Relaxed structures from a DFT study of B on C's site next to N on C's site in SiC (F-43m)

They can include metastable forms and reference structures, such as a clean host or a free molecule. Learned potentials proposed many of the starting structures, and made any amorphous part.

A periodic cell (BC126NSi128), relaxed in DD-r2SCAN (15.3% exact exchange):
256
Lattice="-8.6886 8.6886 8.6886 8.6886 -8.6886 8.6886 8.6886 8.6886 -8.6886" pbc="T T T"
Si 8.672 6.524 -6.5
Si 6.516 8.688 -6.512
C 5.43 7.6 -5.431
C 9.774 7.591 -5.441
C 5.43 11.945 -5.431
Si 8.687 4.345 -4.337
Si 6.514 6.519 -4.342
Si 10.859 6.516 -4.341
Si 4.342 8.69 -4.344
Si 8.684 8.688 -4.344
Si 4.343 13.032 -4.338
C 3.258 3.258 -3.257
C 7.603 3.261 -3.259
C 11.944 3.26 -3.26
C 5.432 5.43 -3.26
C 9.774 5.431 -3.258
C 3.257 7.603 -3.257
C 7.603 7.6 -3.259
C 5.43 9.772 -3.259
Si 8.691 2.176 -2.17
Si 13.032 2.172 -2.172
Si 2.172 4.344 -2.171
Si 6.515 4.344 -2.17
Si 10.861 4.345 -2.169
Si 4.343 6.518 -2.172
Si 8.688 6.516 -2.168
Si 2.171 8.691 -2.171
Si 6.515 8.69 -2.171
Si 4.344 10.867 -2.172
C 3.256 1.085 -1.084
C 7.609 1.094 -1.087
C 11.946 1.086 -1.086
C 1.085 3.259 -1.086
C 5.429 3.258 -1.086
C 9.776 3.261 -1.085
C 14.115 3.261 -1.086
C 3.259 5.43 -1.087
C 7.601 5.43 -1.085
C 1.085 7.602 -1.086
C 5.429 7.603 -1.086
C 3.256 9.777 -1.084
C 7.609 9.766 -1.085
C 5.45 11.924 -1.081
B 3.244 14.11 -1.072
Si 8.687 0.001 0
Si 13.031 -0.001 0.001
Si 2.172 2.173 0
Si 6.515 2.171 0
Si 10.86 2.172 0.002
Si 4.343 4.344 -0.001
Si 8.688 4.344 0.003
Si 2.172 6.516 -0.001
Si 6.514 6.518 0.001
Si 4.342 8.691 0.001
Si 2.17 10.858 0.002
C 3.24 -1.074 1.112
C 7.604 -1.084 1.088
C 1.082 1.092 1.09
C 5.426 1.085 1.089
C 9.774 1.086 1.085
C 14.122 1.082 1.085
C 3.257 3.259 1.087
C 7.599 3.258 1.086
C 11.947 3.257 1.087
C 1.087 5.431 1.084
C 5.426 5.43 1.084
C 9.774 5.43 1.087
C 3.257 7.602 1.086
C 7.6 7.603 1.086
C 1.083 9.77 1.088
C 5.427 9.775 1.089
C 3.245 11.936 1.106
C -1.076 11.959 1.092
N 1.053 14.118 1.118
C -1.076 16.279 1.086
Si 8.687 -2.172 2.174
Si 13.028 -2.172 2.172
Si 2.172 0.016 2.179
Si 6.516 -0.001 2.172
Si 10.859 -0.003 2.17
Si -0.002 2.178 2.174
Si 4.343 2.173 2.173
Si 8.687 2.171 2.171
Si 13.033 2.17 2.174
Si -2.174 4.345 2.174
Si 2.172 4.345 2.173
Si 6.512 4.345 2.169
Si 10.86 4.344 2.176
Si 0.001 6.515 2.171
Si 4.343 6.516 2.173
Si 8.686 6.517 2.173
Si -2.173 8.687 2.172
Si 2.171 8.685 2.174
Si 6.514 8.689 2.174
Si 0 10.853 2.171
Si 4.34 10.854 2.182
Si 2.181 13.02 2.178
C 1.08 11.959 3.247
C 3.242 14.123 3.242
C 7.61 -3.259 3.267
C 11.945 -3.258 3.259
C 5.428 -1.086 3.26
C 9.774 -1.086 3.26
C -1.086 1.085 3.258
C 3.255 1.093 3.266
C 7.6 1.086 3.259
C 11.945 1.077 3.251
C 1.085 3.26 3.26
C 5.428 3.259 3.259
C 9.77 3.255 3.255
C -1.082 5.431 3.253
C 3.259 5.431 3.261
C 7.593 5.43 3.251
C -3.257 7.606 3.256
C 1.086 7.601 3.259
C 5.429 7.602 3.26
C -1.086 9.777 3.257
C 3.256 9.768 3.266
C 7.601 9.774 3.26
C -3.258 11.949 3.257
C 5.429 11.945 3.261
C -1.08 14.116 3.251
Si 8.691 -4.344 4.348
Si 13.03 -4.345 4.345
Si 6.517 -2.172 4.343
Si 10.859 -2.171 4.346
Si 4.343 0.001 4.344
Si 8.686 0 4.346
Si -2.175 2.173 4.346
Si 2.171 2.177 4.348
Si 6.514 2.171 4.344
Si 10.861 2.165 4.337
Si -0.003 4.345 4.345
Si 4.345 4.344 4.347
Si 8.68 4.346 4.334
Si -2.17 6.515 4.341
Si 2.17 6.515 4.347
Si 6.517 6.516 4.344
Si -0.001 8.687 4.344
Si 4.343 8.685 4.349
Si -2.173 10.861 4.345
Si 2.174 10.86 4.343
Si 4.342 13.03 4.339
C 7.601 -5.43 5.432
C 5.423 -3.258 5.425
C 9.776 -3.258 5.434
C 3.256 -1.088 5.428
C 7.6 -1.087 5.431
C 1.086 1.082 5.427
C 5.428 1.085 5.432
C 9.771 1.087 5.433
C 11.941 3.236 5.41
C -1.086 3.256 5.43
C 3.258 3.261 5.434
C 7.599 3.257 5.431
C -3.244 5.433 5.415
C 1.084 5.431 5.432
C 5.435 5.431 5.437
C 9.75 5.428 5.407
C -1.085 7.606 5.429
C 3.258 7.6 5.434
C 7.6 7.603 5.433
C -3.257 9.779 5.428
C 1.085 9.78 5.427
C 5.428 9.774 5.432
Si 8.687 -6.515 6.517
Si 6.513 -4.344 6.515
Si 4.341 -2.173 6.517
Si 8.687 -2.172 6.517
Si 2.171 -0.001 6.517
Si 6.511 -0.004 6.517
Si -0.003 2.17 6.516
Si 4.343 2.172 6.517
Si 8.677 2.166 6.52
Si -2.179 4.344 6.517
Si 2.169 4.345 6.518
Si 6.521 4.341 6.518
Si 10.845 4.331 6.496
Si -4.337 6.533 6.509
Si -0.005 6.517 6.517
Si 4.343 6.515 6.519
Si 8.696 6.517 6.51
Si -6.515 8.684 6.516
Si -2.167 8.696 6.519
Si 2.171 8.689 6.517
Si 6.516 8.69 6.517
Si -4.345 10.858 6.516
C 7.594 -7.596 7.605
C 3.257 -3.258 7.603
C 7.599 -3.258 7.601
C 1.088 -1.089 7.603
C 5.426 -1.088 7.602
C 3.258 1.086 7.602
C 7.594 1.079 7.604
C 9.754 3.247 7.615
C 1.084 3.257 7.602
C 5.432 3.26 7.605
C -1.088 5.43 7.603
C 3.257 5.43 7.603
C 7.618 5.434 7.618
C -3.239 7.624 7.602
C 1.084 7.604 7.601
C 5.432 7.601 7.605
C 9.748 7.615 7.62
Si 8.681 -8.673 8.688
Si 6.512 -6.512 8.689
Si 4.342 -4.344 8.691
Si 8.687 -4.344 8.688
Si 2.173 -2.173 8.692
Si 6.513 -2.174 8.69
Si 0.002 -0.003 8.69
Si 4.344 0 8.689
Si 8.686 -0.004 8.689
Si -2.166 2.165 8.688
Si 2.169 2.172 8.688
Si 6.517 2.172 8.686
Si -4.324 4.331 8.703
Si -0.005 4.344 8.688
Si 4.34 4.345 8.688
Si 8.682 4.331 8.679
Si -6.513 6.546 8.685
Si -2.176 6.518 8.689
Si 2.169 6.516 8.688
Si 6.512 6.516 8.69
Si -4.345 8.684 8.686
C 7.6 -5.428 9.775
C 5.428 -3.258 9.776
C 3.259 -1.085 9.776
C 7.601 -1.087 9.774
C 1.086 1.086 9.775
C 5.433 1.091 9.775
C -1.083 3.255 9.778
C 3.257 3.261 9.772
C -3.236 5.428 9.798
C 1.084 5.43 9.775
C 5.429 5.431 9.775
C 3.257 7.6 9.772
Si 4.343 -2.172 10.865
Si 2.171 0.001 10.861
Si 0 2.171 10.862
Si 4.341 2.176 10.858
Si -2.163 4.346 10.868
Si 2.169 4.344 10.861
Si 6.509 4.345 10.861
Si -4.338 6.517 10.853
C 3.257 -3.258 11.948
C 1.083 -1.084 11.945
C 3.258 1.094 11.94
C 1.086 3.258 11.949
Si 2.171 -2.171 13.036
Si 0 -0.001 13.033
Si 4.342 0.007 13.027
Si -2.173 2.171 13.035
Si 2.171 2.171 13.034
C 3.258 -1.064 14.099
C 1.083 1.085 14.123

A periodic cell (BC126NSi128, charge +1, net moment 1 μB), relaxed in r2SCAN:
256
Lattice="-8.7133 8.7133 8.7133 8.7133 -8.7133 8.7133 8.7133 8.7133 -8.7133" pbc="T T T"
Si 8.644 6.549 -6.513
C 7.622 9.799 -5.45
C 7.598 5.441 -5.43
Si 10.897 6.524 -4.357
Si 8.704 8.713 -4.354
Si 6.518 6.535 -4.345
C 7.622 3.267 -3.267
C 11.986 3.265 -3.264
C 5.436 5.444 -3.261
C 9.802 5.444 -3.27
C 3.266 7.626 -3.267
C 7.621 7.621 -3.269
C 5.445 9.803 -3.268
C 3.267 11.985 -3.265
Si 8.715 2.179 -2.179
Si 13.07 2.177 -2.176
Si 2.177 4.36 -2.177
Si 6.533 4.355 -2.179
Si 10.894 4.355 -2.179
Si 4.352 6.536 -2.174
Si 8.713 6.532 -2.179
Si 2.178 8.715 -2.174
Si 6.532 8.714 -2.176
Si 4.356 10.893 -2.176
Si 2.183 13.074 -2.172
C 7.627 1.092 -1.089
C 11.978 1.09 -1.088
C 1.089 3.267 -1.088
C 5.442 3.265 -1.088
C 9.803 3.269 -1.09
C 3.265 5.446 -1.086
C 7.623 5.444 -1.09
C 1.089 7.626 -1.087
C 5.445 7.624 -1.089
C 9.802 7.622 -1.091
C 3.268 9.804 -1.088
C 1.093 11.986 -1.084
Si 4.381 0.012 -0.005
Si 8.715 0.002 0.001
Si 13.06 0.003 0
Si 2.18 2.184 -0.003
Si 6.542 2.183 -0.001
Si 10.889 2.181 0
Si 0.001 4.36 0.002
Si 4.356 4.358 0
Si 8.715 4.358 -0.002
Si 2.178 6.537 0.003
Si 6.535 6.534 -0.001
Si 10.892 6.533 -0.002
Si 0 8.715 0.004
Si 4.359 8.713 0.003
Si 8.714 8.711 -0.001
Si 2.183 10.892 0.011
C 3.289 -1.06 1.071
C 7.626 -1.088 1.09
C 11.977 -1.088 1.09
C 1.093 1.072 1.072
C 5.455 1.098 1.088
C 9.802 1.093 1.092
C 14.151 1.095 1.087
C -1.088 3.264 1.088
C 3.266 3.264 1.088
C 7.627 3.272 1.09
C 11.978 3.271 1.09
C 1.09 5.446 1.089
C 5.446 5.445 1.09
C 9.803 5.446 1.089
C -1.091 7.626 1.091
C 3.269 7.625 1.091
C 7.627 7.62 1.089
C 1.089 9.805 1.092
C 5.457 9.794 1.09
C 3.298 11.958 1.091
B 1.124 14.173 1.076
Si 8.713 -2.178 2.18
Si 13.062 -2.177 2.179
Si 2.183 -0.006 2.175
Si 6.539 0.002 2.178
Si 10.888 0.003 2.18
Si 15.232 0.014 2.177
Si -0.003 2.175 2.175
Si 4.359 2.178 2.176
Si 8.714 2.183 2.18
Si 13.064 2.184 2.18
Si -2.178 4.357 2.178
Si 2.177 4.357 2.176
Si 6.535 4.357 2.178
Si 10.891 4.359 2.178
Si 0.001 6.537 2.177
Si 4.358 6.535 2.179
Si 8.714 6.533 2.175
Si -2.18 8.714 2.18
Si 2.181 8.714 2.181
Si 6.541 8.708 2.178
Si 0.002 10.891 2.184
Si 4.373 10.879 2.183
Si 2.215 13.042 2.207
C 3.298 -3.269 3.29
C 7.625 -3.268 3.269
C 11.978 -3.267 3.269
C 1.093 -1.094 3.263
C 5.447 -1.086 3.265
C 9.802 -1.087 3.27
C 14.157 -1.088 3.264
C 3.267 1.087 3.264
C 7.625 1.093 3.269
C 11.978 1.092 3.269
C -3.268 3.268 3.267
C 1.09 3.26 3.26
C 5.445 3.268 3.267
C 9.803 3.275 3.275
C -1.086 5.445 3.263
C 3.265 5.445 3.265
C 7.626 5.447 3.271
C -3.271 7.623 3.271
C 1.089 7.625 3.266
C 5.451 7.623 3.272
C -1.092 9.802 3.269
C 3.273 9.799 3.271
C 1.094 11.963 3.286
Si 4.373 -4.361 4.369
Si 8.714 -4.355 4.358
Si 13.064 -4.356 4.359
Si 6.536 -2.179 4.358
Si 10.89 -2.177 4.358
Si 4.356 -0.002 4.356
Si 8.711 0.001 4.358
Si 13.066 0.003 4.358
Si -2.181 2.18 4.357
Si 2.178 2.175 4.353
Si 6.532 2.178 4.355
Si 10.891 2.182 4.36
Si -4.355 4.359 4.357
Si 0 4.355 4.353
Si 4.351 4.356 4.352
Si 8.71 4.36 4.36
Si -2.171 6.536 4.352
Si 2.176 6.535 4.354
Si 6.534 6.532 4.357
Si -4.356 8.719 4.355
Si 0.002 8.714 4.357
Si 4.357 8.711 4.359
Si -2.179 10.892 4.356
Si 2.181 10.883 4.366
Si 0.002 13.065 4.357
C 7.627 -5.448 5.449
C 11.976 -5.447 5.448
C 9.802 -3.267 5.448
C 3.268 -1.091 5.445
C 7.624 -1.087 5.447
C 1.089 1.085 5.442
C 5.445 1.09 5.446
C 9.803 1.093 5.45
C -1.088 3.266 5.443
C 3.265 3.266 5.443
C 7.622 3.272 5.449
C -3.258 5.448 5.437
C 1.088 5.444 5.442
C 5.438 5.448 5.441
C -1.086 7.624 5.443
C 3.264 7.624 5.445
C -3.268 9.802 5.447
C 5.448 9.801 5.448
C 5.457 -3.268 5.455
C 9.807 5.463 5.464
C -5.455 7.624 5.456
C 7.636 7.629 5.459
C 1.09 9.797 5.451
Si 8.715 -6.528 6.535
Si 6.541 -4.356 6.541
Si 4.359 -2.181 6.536
Si 8.714 -2.177 6.537
Si 2.178 -0.004 6.534
Si 6.532 -0.002 6.535
Si -0.002 2.177 6.534
Si 4.352 2.177 6.532
Si 8.704 2.176 6.536
Si -2.175 4.357 6.533
Si 2.175 4.355 6.533
Si 6.518 4.358 6.521
Si -4.332 6.54 6.523
Si 0.001 6.535 6.534
Si 4.346 6.535 6.532
Si 8.702 6.528 6.523
Si -2.169 8.717 6.532
Si 2.175 8.711 6.537
Si 6.526 8.713 6.536
Si -4.356 10.893 6.53
C 5.451 -5.45 7.625
C 3.269 -3.269 7.623
C 7.627 -3.267 7.628
C 5.445 -1.089 7.625
C -1.089 1.088 7.623
C 3.266 1.089 7.623
C 7.621 1.091 7.627
C -3.266 3.27 7.622
C 1.089 3.265 7.622
C 5.444 3.271 7.624
C -1.087 5.445 7.623
C 3.263 5.445 7.623
C -5.425 5.464 7.595
C 7.61 5.466 7.612
C -3.257 7.629 7.62
C 1.088 7.622 7.626
C 5.435 7.628 7.621
C -5.455 9.792 7.624
Si 8.701 -8.701 8.72
Si 6.534 -6.535 8.717
Si 4.358 -4.357 8.714
Si 6.535 -2.177 8.715
Si 4.352 -0.004 8.712
Si -2.177 2.177 8.714
Si 2.176 2.177 8.712
Si 6.518 2.167 8.714
Si 8.644 4.335 8.699
Si -4.352 4.357 8.717
Si -0.001 4.355 8.713
Si 4.349 4.357 8.712
Si -2.173 6.536 8.713
Si 2.175 6.534 8.714
Si 6.51 6.541 8.708
Si -6.483 6.554 8.694
C 5.446 -3.268 9.803
C 3.265 -1.092 9.802
C 1.088 1.088 9.802
C 5.436 1.083 9.804
C -1.088 3.266 9.803
C 3.264 3.266 9.803
C 7.598 3.252 9.808
C -3.265 5.447 9.801
C 1.088 5.444 9.804
C 5.44 5.447 9.802
C 7.61 7.637 9.783
Si 4.356 -2.178 10.891
Si 2.177 -0.001 10.888
Si 0 2.177 10.891
Si 4.351 2.176 10.892
Si -2.176 4.355 10.894
Si 2.176 4.356 10.893
Si 6.517 4.352 10.897
Si -4.352 6.531 10.891
C 3.266 -3.266 11.984
C 1.089 -1.09 11.981
C -1.086 1.086 11.983
C 3.263 1.087 11.982
C -3.259 3.263 11.985
C 1.087 3.265 11.984
C 5.436 3.264 11.985
Si 2.18 -2.175 13.065
Si 0.002 0 13.063
Si -2.174 2.176 13.072
Si 2.18 2.181 13.068
C 1.086 1.082 14.166
Si 2.193 0.023 15.226
N 1.094 -1.058 16.306
C -1.077 1.076 16.333

A periodic cell (BC126NSi128), relaxed in r2SCAN:
256
Lattice="-8.7133 8.7133 8.7133 8.7133 -8.7133 8.7133 8.7133 8.7133 -8.7133" pbc="T T T"
Si 8.696 6.543 -6.518
Si 6.535 8.713 -6.531
C 9.803 7.613 -5.457
C 5.446 7.622 -5.447
Si 6.533 6.538 -4.355
Si 10.89 6.534 -4.353
Si 4.355 8.715 -4.357
Si 8.709 8.713 -4.357
Si 8.713 4.357 -4.35
C 3.268 3.267 -3.267
C 7.625 3.27 -3.269
C 11.979 3.269 -3.27
C 5.448 5.445 -3.27
C 9.802 5.446 -3.267
C 3.267 7.625 -3.267
C 7.625 7.622 -3.268
C 5.446 9.8 -3.268
Si 8.716 2.182 -2.176
Si 13.069 2.178 -2.178
Si 2.179 4.357 -2.178
Si 6.534 4.356 -2.176
Si 10.893 4.357 -2.175
Si 4.356 6.537 -2.178
Si 8.713 6.535 -2.175
Si 2.177 8.716 -2.177
Si 6.535 8.715 -2.177
Si 4.357 10.898 -2.179
C 3.266 1.088 -1.088
C 7.631 1.097 -1.09
C 11.981 1.089 -1.089
C 1.089 3.268 -1.089
C 5.445 3.267 -1.09
C 9.805 3.27 -1.088
C 3.269 5.446 -1.091
C 7.623 5.446 -1.088
C 1.089 7.624 -1.089
C 5.445 7.625 -1.089
C 3.266 9.805 -1.088
C 5.466 11.958 -1.085
B 3.254 14.15 -1.076
Si 8.713 0.001 0
Si 13.069 -0.001 0
Si 2.178 2.179 0
Si 6.534 2.177 0
Si 10.892 2.179 0.002
Si -0.001 4.357 -0.001
Si 4.356 4.357 -0.001
Si 8.713 4.357 0.002
Si 2.179 6.535 -0.001
Si 6.533 6.536 0.001
Si 4.355 8.716 0.001
Si 2.176 10.889 0.002
C 3.25 -1.077 1.115
C 7.626 -1.087 1.091
C 1.085 1.095 1.093
C 5.442 1.088 1.092
C 9.802 1.089 1.088
C 14.162 1.085 1.088
C 3.267 3.268 1.089
C 7.622 3.267 1.089
C 11.982 3.266 1.09
C 1.091 5.446 1.087
C 5.442 5.446 1.087
C 9.802 5.446 1.09
C -1.09 7.623 1.089
C 3.267 7.624 1.089
C 7.622 7.625 1.089
C 1.087 9.798 1.091
C 5.443 9.803 1.092
C -1.079 11.993 1.094
C 3.256 11.97 1.109
N 1.057 14.158 1.121
C -1.078 16.326 1.089
Si 8.713 -2.178 2.18
Si 13.066 -2.178 2.178
Si 2.179 0.015 2.184
Si 6.535 -0.001 2.178
Si 10.891 -0.003 2.176
Si -0.002 2.184 2.18
Si 4.356 2.179 2.179
Si 8.712 2.178 2.177
Si 13.071 2.176 2.18
Si -2.179 4.358 2.18
Si 2.179 4.357 2.179
Si 6.531 4.357 2.175
Si 10.892 4.356 2.182
Si 0.001 6.533 2.177
Si 4.356 6.535 2.179
Si 8.711 6.536 2.179
Si -2.179 8.712 2.178
Si 2.178 8.709 2.18
Si 6.533 8.714 2.18
Si 0 10.884 2.178
Si 4.353 10.885 2.189
Si 2.189 13.056 2.185
C 7.632 -3.268 3.276
C 11.98 -3.267 3.268
C 5.444 -1.089 3.269
C 9.802 -1.089 3.269
C -1.089 1.088 3.267
C 3.265 1.096 3.275
C 7.623 1.089 3.268
C 11.98 1.081 3.26
C -3.267 3.266 3.266
C 1.089 3.27 3.269
C 5.444 3.268 3.268
C 9.799 3.264 3.264
C -1.084 5.447 3.262
C 3.269 5.446 3.27
C 7.615 5.445 3.26
C -3.266 7.627 3.265
C 1.089 7.623 3.268
C 5.445 7.623 3.269
C -1.089 9.805 3.267
C 3.266 9.795 3.275
C -3.267 11.983 3.266
C 1.084 11.993 3.257
C -1.083 14.156 3.261
C 3.252 14.163 3.251
Si 10.892 2.172 4.349
Si 8.706 4.358 4.347
Si 8.716 -4.356 4.361
Si 13.068 -4.357 4.357
Si 6.536 -2.179 4.355
Si 10.891 -2.177 4.358
Si 4.356 0.001 4.356
Si 8.712 0 4.358
Si -2.18 2.18 4.358
Si 2.178 2.183 4.36
Si 6.533 2.177 4.356
Si -4.358 4.356 4.363
Si -0.002 4.358 4.357
Si 4.358 4.357 4.359
Si -2.175 6.534 4.353
Si 2.177 6.533 4.359
Si 6.536 6.535 4.356
Si 0 8.712 4.357
Si 4.356 8.709 4.361
Si -2.179 10.892 4.357
Si 2.181 10.891 4.356
Si 4.355 13.066 4.352
C 7.623 -5.445 5.447
C 5.439 -3.267 5.44
C 9.804 -3.267 5.449
C 3.265 -1.091 5.443
C 7.622 -1.09 5.447
C 1.09 1.085 5.442
C 5.444 1.089 5.447
C 9.8 1.09 5.448
C 11.976 3.245 5.425
C -1.088 3.266 5.445
C 3.267 3.27 5.449
C 7.622 3.266 5.446
C -3.253 5.448 5.431
C 1.088 5.446 5.447
C 9.779 5.443 5.423
C -1.087 7.627 5.444
C 3.268 7.622 5.449
C 7.623 7.624 5.448
C -3.265 9.806 5.443
C 1.089 9.807 5.442
C 5.445 9.802 5.448
C 5.451 5.447 5.452
Si 8.712 -6.534 6.536
Si 6.532 -4.357 6.533
Si 4.354 -2.18 6.535
Si 8.713 -2.178 6.535
Si 2.178 -0.001 6.536
Si 6.53 -0.004 6.535
Si -0.002 2.176 6.534
Si 4.356 2.178 6.535
Si 8.703 2.172 6.538
Si 10.877 4.344 6.514
Si -2.185 4.356 6.536
Si 2.175 4.357 6.536
Si 6.54 4.353 6.536
Si -0.004 6.535 6.535
Si 4.356 6.534 6.537
Si 8.721 6.536 6.528
Si -4.349 6.551 6.527
Si -6.532 8.709 6.534
Si -2.172 8.72 6.537
Si 2.177 8.714 6.535
Si 6.535 8.714 6.535
Si -4.357 10.889 6.535
C 7.616 -7.617 7.627
C 5.442 -5.443 7.624
C 3.267 -3.268 7.625
C 7.621 -3.267 7.623
C 1.091 -1.092 7.625
C 5.442 -1.092 7.624
C -1.082 1.081 7.625
C 3.267 1.089 7.624
C 7.617 1.082 7.625
C 1.088 3.266 7.623
C 5.448 3.269 7.626
C 9.782 3.256 7.636
C -1.091 5.446 7.624
C 3.266 5.446 7.624
C 7.64 5.45 7.639
C -3.248 7.646 7.624
C 1.088 7.625 7.623
C 5.448 7.623 7.626
C 9.776 7.637 7.641
Si 8.707 -8.698 8.713
Si 6.531 -6.53 8.714
Si 4.355 -4.356 8.716
Si 2.179 -2.179 8.716
Si 6.533 -2.18 8.714
Si 0.002 -0.003 8.714
Si 4.356 0 8.714
Si 8.711 -0.004 8.713
Si -2.171 2.172 8.712
Si 2.176 2.179 8.713
Si 6.535 2.177 8.71
Si -4.336 4.344 8.728
Si 8.706 4.342 8.702
Si -0.004 4.356 8.713
Si 4.353 4.357 8.712
Si -2.182 6.537 8.714
Si 2.175 6.535 8.712
Si 6.531 6.534 8.714
Si -6.53 6.565 8.708
Si -4.356 8.709 8.71
C 7.622 -5.444 9.802
C 5.444 -3.267 9.804
C 3.268 -1.088 9.804
C 1.09 1.089 9.802
C 5.449 1.094 9.803
C -1.086 3.264 9.806
C 3.266 3.27 9.8
C -3.245 5.443 9.826
C 1.088 5.446 9.802
C 5.445 5.446 9.802
C 3.266 7.622 9.8
Si 4.356 -2.178 10.896
Si 2.178 0.001 10.892
Si 0.001 2.178 10.893
Si 4.354 2.182 10.889
Si -2.169 4.358 10.899
Si 2.176 4.357 10.892
Si 6.528 4.357 10.892
Si -4.35 6.536 10.883
C 3.267 -3.267 11.982
C 1.087 -1.087 11.978
C -1.09 1.089 11.982
C 3.268 1.097 11.974
C -3.268 3.266 11.983
C 1.089 3.267 11.983
Si 2.177 -2.177 13.073
Si 0 -0.001 13.07
Si 4.354 0.007 13.063
Si -2.178 2.177 13.071
Si 2.178 2.177 13.07
C 3.268 -1.067 14.139
C 1.086 1.088 14.162
